Relaxed structures from a DFT study of the reaction N-H* + N-SiH2(NEt2)* → (N)2SiH2* + HNEt2 (later ligand exchange; following N-H* + SiH2(NEt2)2 → N-SiH2(NEt2)* + HNEt2; the grafted Si is bonded to one NH of the surface) on β-Si3N4(0001) with 6.0 NH2 and 6.0 NH per nm²

They can include metastable forms and reference structures, such as a clean host or a free molecule. Learned potentials proposed many of the starting structures, and made any amorphous part.

A slab (C4H56N70Si46), relaxed in r2SCAN+rVV10 with the first 60 atoms held:
176
Lattice="13.1581 0 0 -6.5791 11.3953 0 0 0 25" pbc="T T F"
H 10.907 0.976 6
H 6.859 1.361 6
H 1.971 1.461 6
H 4.328 4.775 6
H 0.28 5.159 6
H 8.55 5.26 6
H -2.251 8.573 6
H 6.859 8.958 6
H 1.971 9.058 6
H 4.546 1.866 6.36
H -0.657 2.727 6.36
H 9.269 3.005 6.359
H -2.033 5.664 6.36
H 5.922 6.525 6.36
H 2.689 6.803 6.359
H 4.546 9.463 6.36
H -0.657 10.323 6.36
H -3.89 10.602 6.359
N 8.772 0 7.197
Si 10.487 0.212 7.197
Si 7.731 1.379 7.197
Si 1.52 2.207 7.197
N -0.203 2.392 7.197
N 4.609 2.426 7.197
N 8.752 2.779 7.197
N 2.193 3.798 7.197
Si 3.908 4.011 7.197
Si 1.152 5.177 7.197
Si 8.099 6.006 7.197
N -1.97 6.225 7.197
N 6.376 6.191 7.197
N 2.173 6.577 7.197
N -4.386 7.597 7.197
Si -2.672 7.809 7.197
Si 7.731 8.975 7.197
Si 1.52 9.804 7.197
N -0.203 9.989 7.197
N 4.609 10.023 7.197
N -4.406 10.375 7.197
N 4.386 0 8.649
N 10.985 1.02 8.649
N 1.97 1.372 8.649
N 6.783 1.406 8.649
Si 5.059 1.591 8.649
Si -1.152 2.42 8.649
Si 9.251 3.586 8.649
N -2.193 3.799 8.649
N 4.406 4.818 8.649
N 0.203 5.205 8.649
N 8.549 5.171 8.649
Si -1.52 5.389 8.649
Si 5.427 6.218 8.649
Si 2.672 7.384 8.649
N 4.386 7.597 8.649
N -2.173 8.617 8.649
N 1.97 8.969 8.649
N 6.782 9.003 8.649
Si 5.059 9.188 8.649
Si -1.152 10.017 8.649
Si -3.908 11.183 8.649
Si 10.492 0.201 10.101
Si 7.738 1.39 10.102
Si 1.506 2.208 10.102
N -0.218 2.392 10.094
N 4.618 2.414 10.095
N 8.76 2.791 10.094
N 2.193 3.799 10.131
Si 3.914 3.998 10.102
Si 1.159 5.19 10.102
Si 8.085 6.006 10.102
N -1.962 6.211 10.094
N 6.36 6.191 10.095
N 2.181 6.592 10.096
N -4.386 7.596 10.131
Si -2.665 7.796 10.101
Si 7.739 8.987 10.102
Si 1.505 9.803 10.105
N -0.22 9.987 10.093
N 4.616 10.01 10.095
N -4.399 10.389 10.094
N 2.193 11.393 10.132
N 4.383 0.003 11.645
N 10.99 1.003 11.554
N 1.951 1.377 11.556
N 6.797 1.419 11.556
Si 5.079 1.588 11.557
Si -1.162 2.409 11.555
Si 9.246 3.6 11.556
N -2.193 3.798 11.647
N 4.41 4.802 11.556
N 0.216 5.222 11.557
N 8.53 5.174 11.556
Si -1.505 5.384 11.555
Si 5.416 6.206 11.556
Si 2.668 7.402 11.557
N -2.17 8.599 11.555
N 1.944 8.971 11.566
N 6.796 9.015 11.556
Si 5.077 9.185 11.554
Si -1.168 10.008 11.551
Si -3.913 11.2 11.556
N 4.387 7.599 11.652
N -0.154 2.425 12.935
N 4.572 2.454 12.939
N 8.752 2.726 12.938
N -2.022 6.247 12.935
N 6.421 6.218 12.938
N 2.188 6.515 12.943
N -0.165 10.032 12.93
N 4.567 10.058 12.933
N -4.404 10.321 12.938
Si 10.476 0.235 13.02
Si 7.722 1.365 13.024
Si 1.539 2.208 13.021
Si 3.902 4.021 13.02
Si 1.145 5.156 13.019
Si 8.115 6.005 13.02
Si -2.685 7.821 13.017
Si 7.723 8.96 13.02
Si 1.525 9.818 13.026
N 8.775 -0.001 13.183
N 2.196 3.797 13.184
N 8.769 7.596 13.185
H 4.178 1.821 13.634
H 9.505 2.682 13.624
H -0.496 3.099 13.619
H -2.438 5.614 13.618
H 2.971 6.42 13.593
H 6.079 6.892 13.621
H 4.234 9.42 13.648
H -3.651 10.282 13.624
H -0.509 10.714 13.606
H 1.787 7.939 14.324
N 10.915 1.148 14.419
N 6.74 1.277 14.435
N 2.097 1.376 14.429
N 4.335 4.934 14.423
N 0.144 5.098 14.426
N 8.675 5.174 14.428
N -2.228 8.714 14.425
N 6.722 8.896 14.431
H 11.897 1.354 14.542
H -0.528 5.842 14.548
H -1.238 8.887 14.535
N 1.945 8.937 14.452
H 1.781 0.426 14.562
H 6.104 2.032 14.641
H 8.367 4.221 14.564
H 5.314 5.136 14.566
H 6.094 9.669 14.598
H 10.506 0.791 15.273
H 7.232 0.942 15.254
H 2.027 1.911 15.283
H 3.888 4.634 15.278
H 0.642 4.907 15.285
H 8.617 5.708 15.284
H -2.631 8.363 15.283
H 7.217 8.644 15.276
H -0.378 10.287 15.828
Si 2.49 9.397 15.998
H 3.823 10.066 16.001
H 8.937 1.77 16.834
H 2.653 8.117 16.755
C 0.018 10.333 16.845
N 1.464 10.548 16.783
H -0.055 8.182 17.107
H -0.442 11.219 17.297
H 7.363 1.696 17.628
C -0.402 9.085 17.615
C 8.416 1.424 17.729
H -1.491 9.03 17.694
C 2.008 11.314 17.902
H 3.075 11.089 18.001
H 8.817 1.963 18.591
H 0.013 9.081 18.626
H 1.545 10.994 18.847

A slab (C4H56N70Si46), relaxed in r2SCAN+rVV10 with the first 60 atoms held:
176
Lattice="13.1581 0 0 -6.5791 11.3953 0 0 0 25" pbc="T T F"
H 10.907 0.976 6
H 6.859 1.361 6
H 1.971 1.461 6
H 4.328 4.775 6
H 0.28 5.159 6
H 8.55 5.26 6
H -2.251 8.573 6
H 6.859 8.958 6
H 1.971 9.058 6
H 4.546 1.866 6.36
H -0.657 2.727 6.36
H 9.269 3.005 6.359
H -2.033 5.664 6.36
H 5.922 6.525 6.36
H 2.689 6.803 6.359
H 4.546 9.463 6.36
H -0.657 10.323 6.36
H -3.89 10.602 6.359
N 8.772 0 7.197
Si 10.487 0.212 7.197
Si 7.731 1.379 7.197
Si 1.52 2.207 7.197
N -0.203 2.392 7.197
N 4.609 2.426 7.197
N 8.752 2.779 7.197
N 2.193 3.798 7.197
Si 3.908 4.011 7.197
Si 1.152 5.177 7.197
Si 8.099 6.006 7.197
N -1.97 6.225 7.197
N 6.376 6.191 7.197
N 2.173 6.577 7.197
N -4.386 7.597 7.197
Si -2.672 7.809 7.197
Si 7.731 8.975 7.197
Si 1.52 9.804 7.197
N -0.203 9.989 7.197
N 4.609 10.023 7.197
N -4.406 10.375 7.197
N 4.386 0 8.649
N 10.985 1.02 8.649
N 1.97 1.372 8.649
N 6.783 1.406 8.649
Si 5.059 1.591 8.649
Si -1.152 2.42 8.649
Si 9.251 3.586 8.649
N -2.193 3.799 8.649
N 4.406 4.818 8.649
N 0.203 5.205 8.649
N 8.549 5.171 8.649
Si -1.52 5.389 8.649
Si 5.427 6.218 8.649
Si 2.672 7.384 8.649
N 4.386 7.597 8.649
N -2.173 8.617 8.649
N 1.97 8.969 8.649
N 6.782 9.003 8.649
Si 5.059 9.188 8.649
Si -1.152 10.017 8.649
Si -3.908 11.183 8.649
Si 10.492 0.201 10.101
Si 7.739 1.39 10.102
Si 1.506 2.208 10.102
N -0.218 2.392 10.094
N 4.618 2.413 10.095
N 8.761 2.791 10.094
N 2.193 3.799 10.131
Si 3.914 3.999 10.102
Si 1.159 5.189 10.102
Si 8.085 6.006 10.102
N -1.961 6.211 10.094
N 6.36 6.191 10.095
N 2.181 6.592 10.096
N -4.386 7.596 10.131
Si -2.665 7.797 10.101
Si 7.739 8.986 10.101
Si 1.505 9.803 10.105
N -0.22 9.987 10.093
N 4.617 10.01 10.095
N -4.399 10.389 10.095
N 2.193 11.393 10.132
N 4.383 0.002 11.645
N 10.99 1.003 11.553
N 1.952 1.377 11.556
N 6.797 1.418 11.554
Si 5.078 1.587 11.556
Si -1.163 2.408 11.555
Si 9.246 3.6 11.556
N -2.193 3.798 11.647
N 4.41 4.802 11.556
N 0.216 5.222 11.558
N 8.53 5.174 11.557
Si -1.505 5.384 11.555
Si 5.416 6.206 11.556
Si 2.667 7.401 11.557
N -2.17 8.599 11.556
N 1.945 8.971 11.566
N 6.796 9.014 11.556
Si 5.078 9.185 11.553
Si -1.168 10.008 11.551
Si -3.913 11.2 11.556
N 4.387 7.599 11.652
N -0.155 2.424 12.935
N 4.572 2.454 12.939
N 8.751 2.725 12.937
N -2.022 6.248 12.936
N 6.421 6.217 12.938
N 2.187 6.516 12.943
N -0.165 10.031 12.93
N 4.569 10.059 12.932
N -4.405 10.322 12.938
Si 10.477 0.235 13.02
Si 7.721 1.364 13.023
Si 1.539 2.208 13.02
Si 3.901 4.022 13.019
Si 1.145 5.157 13.019
Si 8.115 6.004 13.021
Si -2.685 7.821 13.017
Si 7.723 8.96 13.021
Si 1.525 9.818 13.026
N 8.775 -0.001 13.181
N 2.196 3.797 13.183
N 8.769 7.595 13.186
H 4.178 1.822 13.634
H 9.504 2.681 13.623
H -0.497 3.096 13.62
H -2.439 5.614 13.617
H 2.969 6.422 13.594
H 6.078 6.89 13.622
H -3.654 10.287 13.626
H -0.509 10.711 13.607
H 4.244 9.422 13.652
H 1.781 7.943 14.334
N 10.912 1.148 14.421
N 6.739 1.274 14.432
N 2.096 1.378 14.43
N 4.334 4.933 14.423
N 0.144 5.097 14.427
N 8.674 5.17 14.428
N -2.225 8.713 14.425
N 6.723 8.895 14.432
H -0.528 5.842 14.548
H -1.234 8.885 14.53
N 1.943 8.942 14.456
H 1.777 0.43 14.57
H 11.893 1.351 14.55
H 6.103 2.029 14.64
H 8.365 4.218 14.56
H 5.313 5.134 14.569
H 6.1 9.671 14.604
H 10.495 0.794 15.271
H 7.23 0.936 15.25
H 2.034 1.918 15.282
H 3.884 4.636 15.278
H 0.641 4.907 15.285
H 8.621 5.699 15.288
H -2.624 8.363 15.286
H 7.216 8.633 15.274
H -0.349 10.238 15.855
Si 2.502 9.409 15.994
H 3.842 10.061 15.987
H 8.897 1.834 16.765
H 2.649 8.133 16.762
N 1.495 10.582 16.772
C 0.05 10.364 16.863
H -0.416 11.277 17.249
H -0.005 8.237 17.287
H 7.355 1.727 17.616
C 8.417 1.482 17.68
C -0.356 9.174 17.726
H -1.444 9.118 17.816
H 3.131 11.182 17.923
C 2.055 11.378 17.862
H 8.834 2.039 18.522
H 0.061 9.248 18.732
H 1.636 11.06 18.828

A slab (C4H56N70Si46), relaxed in r2SCAN+rVV10 with the first 60 atoms held:
176
Lattice="13.1581 0 0 -6.5791 11.3953 0 0 0 25" pbc="T T F"
H 10.907 0.976 6
H 6.859 1.361 6
H 1.971 1.461 6
H 4.328 4.775 6
H 0.28 5.159 6
H 8.55 5.26 6
H -2.251 8.573 6
H 6.859 8.958 6
H 1.971 9.058 6
H 4.546 1.866 6.36
H -0.657 2.727 6.36
H 9.269 3.005 6.359
H -2.033 5.664 6.36
H 5.922 6.525 6.36
H 2.689 6.803 6.359
H 4.546 9.463 6.36
H -0.657 10.323 6.36
H -3.89 10.602 6.359
N 8.772 0 7.197
Si 10.487 0.212 7.197
Si 7.731 1.379 7.197
Si 1.52 2.207 7.197
N -0.203 2.392 7.197
N 4.609 2.426 7.197
N 8.752 2.779 7.197
N 2.193 3.798 7.197
Si 3.908 4.011 7.197
Si 1.152 5.177 7.197
Si 8.099 6.006 7.197
N -1.97 6.225 7.197
N 6.376 6.191 7.197
N 2.173 6.577 7.197
N -4.386 7.597 7.197
Si -2.672 7.809 7.197
Si 7.731 8.975 7.197
Si 1.52 9.804 7.197
N -0.203 9.989 7.197
N 4.609 10.023 7.197
N -4.406 10.375 7.197
N 4.386 0 8.649
N 10.985 1.02 8.649
N 1.97 1.372 8.649
N 6.783 1.406 8.649
Si 5.059 1.591 8.649
Si -1.152 2.42 8.649
Si 9.251 3.586 8.649
N -2.193 3.799 8.649
N 4.406 4.818 8.649
N 0.203 5.205 8.649
N 8.549 5.171 8.649
Si -1.52 5.389 8.649
Si 5.427 6.218 8.649
Si 2.672 7.384 8.649
N 4.386 7.597 8.649
N -2.173 8.617 8.649
N 1.97 8.969 8.649
N 6.782 9.003 8.649
Si 5.059 9.188 8.649
Si -1.152 10.017 8.649
Si -3.908 11.183 8.649
Si 10.492 0.201 10.102
Si 7.738 1.39 10.102
Si 1.505 2.207 10.102
N -0.22 2.392 10.095
N 4.615 2.413 10.093
N 8.761 2.791 10.094
N 2.192 3.798 10.131
Si 3.913 3.998 10.1
Si 1.159 5.188 10.102
Si 8.086 6.007 10.102
N -1.961 6.212 10.095
N 6.361 6.19 10.094
N 2.182 6.59 10.094
N -4.386 7.598 10.131
Si -2.665 7.798 10.102
Si 7.738 8.988 10.101
Si 1.505 9.803 10.103
N -0.219 9.987 10.095
N 4.616 10.009 10.095
N -4.399 10.39 10.094
N 2.192 11.393 10.132
N 4.384 0 11.645
N 10.987 1.003 11.556
N 1.949 1.376 11.557
N 6.794 1.424 11.553
Si 5.076 1.586 11.553
Si -1.165 2.408 11.557
Si 9.247 3.602 11.556
N -2.192 3.799 11.648
N 4.411 4.801 11.555
N 0.217 5.225 11.559
N 8.532 5.175 11.555
Si -1.504 5.386 11.557
Si 5.419 6.205 11.556
Si 2.672 7.397 11.554
N -2.167 8.599 11.557
N 1.948 8.967 11.561
N 6.794 9.017 11.555
Si 5.074 9.185 11.556
Si -1.165 10.006 11.556
Si -3.913 11.199 11.556
N 4.389 7.596 11.651
N -0.16 2.421 12.94
N 4.56 2.449 12.933
N 8.751 2.729 12.937
N 6.423 6.217 12.938
N -2.016 6.251 12.939
N 2.198 6.512 12.944
N -0.161 10.027 12.937
N 4.552 10.052 12.936
N -4.405 10.321 12.937
Si 10.469 0.235 13.023
Si 7.717 1.372 13.021
Si 1.534 2.207 13.021
Si 3.897 4.018 13.014
Si 1.144 5.159 13.021
Si 8.119 6.004 13.021
Si -2.68 7.824 13.021
Si 7.727 8.957 13.013
Si 1.533 9.816 13.017
N 8.763 0.005 13.178
N 2.193 3.797 13.181
N -4.385 7.595 13.182
H 4.153 1.816 13.62
H 9.501 2.683 13.628
H -0.502 3.093 13.626
H -2.427 5.619 13.624
H 2.991 6.395 13.58
H 6.084 6.894 13.621
H 4.175 9.423 13.64
H -3.647 10.274 13.619
H -0.501 10.712 13.613
H 1.911 7.939 14.277
N 10.892 1.127 14.435
N 6.715 1.309 14.42
N 2.097 1.379 14.429
N 4.336 4.924 14.421
N 0.146 5.101 14.43
N 8.678 5.177 14.43
N -2.245 8.73 14.427
N 2.013 8.943 14.437
N 6.72 8.894 14.42
H 6.09 9.674 14.55
H 1.788 0.428 14.569
H 11.868 1.345 14.572
H 6.058 2.056 14.583
H 8.367 4.227 14.576
H 5.316 5.129 14.556
H -0.514 5.856 14.556
H -1.269 8.954 14.559
H 10.474 0.731 15.27
H 7.16 0.993 15.269
H 2.04 1.917 15.282
H 3.903 4.602 15.275
H 0.653 4.917 15.285
H 8.629 5.72 15.281
H -2.669 8.408 15.285
H 7.23 8.701 15.271
Si 1.702 9.429 16.045
H 4.403 8.948 16.076
H 0.538 10.351 16.162
H 5.65 11.096 16.411
H 1.382 8.179 16.806
N 3 10.293 16.811
H 8.906 1.581 16.92
C 4.244 9.54 16.983
C 5.471 10.404 17.237
H 6.352 9.77 17.352
H 10.524 1.399 17.586
C 9.468 1.202 17.776
H 4.147 8.819 17.813
C 2.624 11.11 17.973
H 1.558 10.975 18.192
H 5.368 10.987 18.154
H 9.166 1.77 18.66
H 3.155 10.744 18.861

A slab (C4H56N70Si46), relaxed in r2SCAN+rVV10 with the first 60 atoms held:
176
Lattice="13.1581 0 0 -6.5791 11.3953 0 0 0 25" pbc="T T F"
H 10.907 0.976 6
H 6.859 1.361 6
H 1.971 1.461 6
H 4.328 4.775 6
H 0.28 5.159 6
H 8.55 5.26 6
H -2.251 8.573 6
H 6.859 8.958 6
H 1.971 9.058 6
H 4.546 1.866 6.36
H -0.657 2.727 6.36
H 9.268 3.005 6.359
H -2.033 5.664 6.36
H 5.922 6.525 6.36
H 2.69 6.803 6.359
H 4.546 9.463 6.36
H -0.657 10.323 6.36
H -3.89 10.602 6.359
N 8.772 0 7.197
Si 10.487 0.212 7.197
Si 7.731 1.378 7.197
Si 1.52 2.207 7.197
N -0.203 2.392 7.197
N 4.609 2.426 7.197
N 8.752 2.779 7.197
N 2.193 3.798 7.197
Si 3.908 4.011 7.197
Si 1.152 5.177 7.197
Si 8.099 6.006 7.197
N -1.97 6.225 7.197
N 6.376 6.19 7.197
N 2.173 6.577 7.197
N -4.386 7.597 7.197
Si -2.672 7.809 7.197
Si 7.731 8.975 7.197
Si 1.52 9.804 7.197
N -0.203 9.989 7.197
N 4.609 10.023 7.197
N -4.406 10.375 7.197
N 4.386 0 8.649
N 10.985 1.02 8.649
N 1.97 1.372 8.649
N 6.782 1.406 8.649
Si 5.059 1.591 8.649
Si -1.152 2.42 8.649
Si 9.251 3.586 8.649
N -2.193 3.798 8.649
N 4.406 4.818 8.649
N 0.203 5.205 8.649
N 8.549 5.171 8.649
Si -1.52 5.39 8.649
Si 5.427 6.218 8.649
Si 2.672 7.384 8.649
N 4.386 7.597 8.649
N -2.173 8.617 8.649
N 1.97 8.969 8.649
N 6.782 9.003 8.649
Si 5.059 9.188 8.649
Si -1.152 10.017 8.649
Si -3.908 11.183 8.649
Si 10.492 0.2 10.103
Si 7.739 1.391 10.102
Si 1.505 2.208 10.102
N -0.22 2.392 10.095
N 4.618 2.415 10.095
N 8.761 2.792 10.095
N 2.193 3.799 10.132
Si 3.914 3.999 10.102
Si 1.159 5.189 10.102
Si 8.086 6.006 10.103
N -1.962 6.211 10.095
N 6.36 6.19 10.096
N 2.182 6.591 10.096
N -4.386 7.597 10.13
Si -2.665 7.797 10.102
Si 7.738 8.987 10.101
Si 1.505 9.804 10.103
N -0.219 9.989 10.092
N 4.616 10.009 10.097
N -4.4 10.39 10.094
N 2.193 11.394 10.132
N 4.385 0.004 11.641
N 10.99 1 11.559
N 1.951 1.378 11.555
N 6.797 1.422 11.556
Si 5.079 1.588 11.555
Si -1.164 2.407 11.558
Si 9.246 3.601 11.558
N 4.411 4.801 11.558
N 0.216 5.218 11.556
N 8.532 5.175 11.557
Si -1.505 5.385 11.557
Si 5.418 6.205 11.558
Si 2.668 7.4 11.557
N -2.167 8.601 11.555
N 1.948 8.971 11.562
N 6.795 9.016 11.556
Si 5.075 9.183 11.558
Si -1.167 10.009 11.55
Si -3.911 11.202 11.553
N -2.193 3.797 11.65
N 4.386 7.596 11.655
N -0.158 2.416 12.939
N 4.566 2.451 12.938
N 8.753 2.725 12.939
N 6.424 6.219 12.94
N -2.014 6.252 12.937
N 2.181 6.513 12.941
N -0.162 10.031 12.927
N 4.564 10.05 12.94
N -4.399 10.325 12.934
Si 10.478 0.228 13.025
Si 7.722 1.364 13.024
Si 1.536 2.204 13.021
Si 3.898 4.019 13.017
Si 1.142 5.153 13.02
Si 8.12 6.009 13.021
Si -2.676 7.827 13.02
Si 7.731 8.964 13.014
Si 1.528 9.817 13.02
N 8.774 0 13.18
N 2.194 3.794 13.184
N -4.382 7.599 13.181
H 4.161 1.816 13.624
H 9.505 2.684 13.626
H -0.502 3.085 13.627
H -2.428 5.62 13.622
H 2.96 6.426 13.596
H 6.089 6.902 13.62
H -3.646 10.286 13.62
H -0.51 10.695 13.618
H 4.217 9.423 13.662
H 1.72 7.953 14.329
N 10.91 1.123 14.438
N 6.726 1.289 14.429
N 2.1 1.378 14.43
N 4.334 4.928 14.426
N 0.142 5.088 14.426
N 8.681 5.179 14.428
N -2.232 8.725 14.428
N 1.955 8.939 14.445
N 6.742 8.899 14.428
H 1.783 0.432 14.584
H 11.89 1.321 14.581
H 6.072 2.039 14.594
H 8.371 4.228 14.569
H 5.316 5.127 14.56
H -0.522 5.836 14.566
H -1.25 8.921 14.567
H 6.072 9.639 14.583
H 10.474 0.778 15.283
H 7.204 1.007 15.274
H 2.064 1.925 15.278
H 3.904 4.596 15.279
H 0.631 4.862 15.281
H 8.633 5.717 15.282
H -2.663 8.4 15.282
H 7.262 8.703 15.272
H 3.95 7.439 15.597
Si 2.156 9.476 16.051
H 1.909 10.935 16.201
H 5.401 7.933 16.404
C 4.316 7.885 16.527
N 3.77 9.239 16.618
H 5.957 10.893 16.623
H 1.157 8.749 16.899
H 4.377 5.971 17.531
H 6.385 9.503 17.629
C 5.76 10.396 17.575
C 3.973 6.972 17.702
C 4.28 10.059 17.709
H 3.706 10.991 17.719
H 2.893 6.889 17.839
H 6.069 11.059 18.385
H 4.402 7.34 18.637
H 4.107 9.59 18.69

A slab (C4H56N70Si46), relaxed in r2SCAN+rVV10 with the first 60 atoms held:
176
Lattice="13.1581 0 0 -6.5791 11.3953 0 0 0 27.5" pbc="T T F"
H 10.907 0.976 6
H 6.859 1.361 6
H 1.971 1.461 6
H 4.328 4.775 6
H 0.28 5.159 6
H 8.55 5.26 6
H -2.251 8.573 6
H 6.859 8.958 6
H 1.971 9.058 6
H 4.546 1.866 6.36
H -0.657 2.727 6.36
H 9.269 3.005 6.359
H -2.033 5.664 6.36
H 5.922 6.525 6.36
H 2.689 6.803 6.359
H 4.546 9.463 6.36
H -0.657 10.323 6.36
H -3.89 10.602 6.359
N 8.772 0 7.197
Si 10.487 0.212 7.197
Si 7.731 1.379 7.197
Si 1.52 2.207 7.197
N -0.203 2.392 7.197
N 4.609 2.426 7.197
N 8.752 2.779 7.197
N 2.193 3.798 7.197
Si 3.908 4.011 7.197
Si 1.152 5.177 7.197
Si 8.099 6.006 7.197
N -1.97 6.225 7.197
N 6.376 6.191 7.197
N 2.173 6.577 7.197
N -4.386 7.597 7.197
Si -2.672 7.809 7.197
Si 7.731 8.975 7.197
Si 1.52 9.804 7.197
N -0.203 9.989 7.197
N 4.609 10.023 7.197
N -4.406 10.375 7.197
N 4.386 0 8.649
N 10.985 1.02 8.649
N 1.97 1.372 8.649
N 6.783 1.406 8.649
Si 5.059 1.591 8.649
Si -1.152 2.42 8.649
Si 9.251 3.586 8.649
N -2.193 3.799 8.649
N 4.406 4.818 8.649
N 0.203 5.205 8.649
N 8.549 5.171 8.649
Si -1.52 5.389 8.649
Si 5.427 6.218 8.649
Si 2.672 7.384 8.649
N 4.386 7.597 8.649
N -2.173 8.617 8.649
N 1.97 8.969 8.649
N 6.782 9.003 8.649
Si 5.059 9.188 8.649
Si -1.152 10.017 8.649
Si -3.908 11.183 8.649
Si 10.492 0.201 10.101
Si 7.739 1.389 10.102
Si 1.506 2.208 10.102
N -0.218 2.392 10.094
N 4.618 2.414 10.095
N 8.761 2.791 10.094
N 2.193 3.799 10.131
Si 3.914 3.998 10.102
Si 1.159 5.19 10.102
Si 8.085 6.006 10.102
N -1.961 6.211 10.094
N 6.36 6.191 10.095
N 2.181 6.592 10.096
N -4.386 7.596 10.13
Si -2.665 7.797 10.101
Si 7.739 8.986 10.101
Si 1.505 9.803 10.105
N -0.22 9.987 10.094
N 4.617 10.01 10.095
N -4.399 10.389 10.095
N 2.193 11.393 10.131
N 4.384 0.002 11.645
N 10.99 1.004 11.553
N 1.952 1.377 11.556
N 6.797 1.418 11.555
Si 5.079 1.587 11.557
Si -1.163 2.408 11.555
Si 9.246 3.6 11.556
N -2.193 3.798 11.647
N 4.41 4.802 11.556
N 0.216 5.221 11.557
N 8.53 5.174 11.556
Si -1.505 5.384 11.555
Si 5.416 6.206 11.556
Si 2.668 7.401 11.557
N -2.17 8.599 11.556
N 1.945 8.971 11.566
N 6.796 9.014 11.556
Si 5.078 9.185 11.554
Si -1.168 10.007 11.552
Si -3.913 11.2 11.556
N 4.387 7.599 11.652
N -0.155 2.424 12.935
N 4.572 2.454 12.939
N 8.751 2.726 12.937
N -2.022 6.248 12.935
N 6.421 6.217 12.938
N 2.187 6.515 12.943
N -0.165 10.03 12.931
N 4.569 10.059 12.933
N -4.405 10.321 12.938
Si 10.477 0.236 13.02
Si 7.721 1.365 13.023
Si 1.539 2.208 13.02
Si 3.902 4.022 13.02
Si 1.145 5.156 13.019
Si 8.115 6.004 13.021
Si -2.685 7.821 13.017
Si 7.723 8.96 13.02
Si 1.525 9.818 13.026
N 8.775 -0.001 13.181
N 2.196 3.797 13.184
N 8.769 7.595 13.185
H 4.181 1.822 13.635
H 9.504 2.682 13.624
H -0.498 3.096 13.621
H -2.437 5.615 13.618
H 2.969 6.422 13.594
H 6.078 6.89 13.622
H -3.652 10.283 13.624
H -0.509 10.712 13.607
H 4.24 9.422 13.65
H 1.783 7.942 14.332
N 10.912 1.149 14.42
N 6.74 1.274 14.433
N 2.097 1.376 14.429
N 4.334 4.934 14.424
N 0.144 5.097 14.427
N 8.675 5.173 14.429
N -2.228 8.714 14.425
N 6.723 8.895 14.432
H -1.237 8.886 14.534
N 1.946 8.94 14.455
H 1.78 0.427 14.564
H 11.893 1.35 14.55
H 6.106 2.03 14.645
H 8.365 4.221 14.565
H 5.313 5.134 14.569
H -0.526 5.843 14.55
H 6.098 9.669 14.603
H 7.232 0.933 15.25
H 10.494 0.796 15.271
H 2.029 1.913 15.283
H 3.885 4.634 15.278
H 0.643 4.905 15.284
H 8.62 5.707 15.284
H -2.632 8.366 15.284
H 7.218 8.637 15.274
H -0.346 10.229 15.847
Si 2.5 9.404 15.996
H 3.841 10.056 15.992
H 8.908 1.823 16.787
H 2.647 8.127 16.761
N 1.491 10.575 16.774
C 0.046 10.358 16.858
H -0.421 11.273 17.238
H -0.013 8.232 17.287
H 7.357 1.717 17.622
C 8.417 1.468 17.696
C -0.366 9.171 17.722
H -1.454 9.116 17.806
H 3.122 11.161 17.938
C 2.048 11.363 17.872
H 8.828 2.018 18.545
H 0.046 9.248 18.73
H 1.622 11.041 18.833
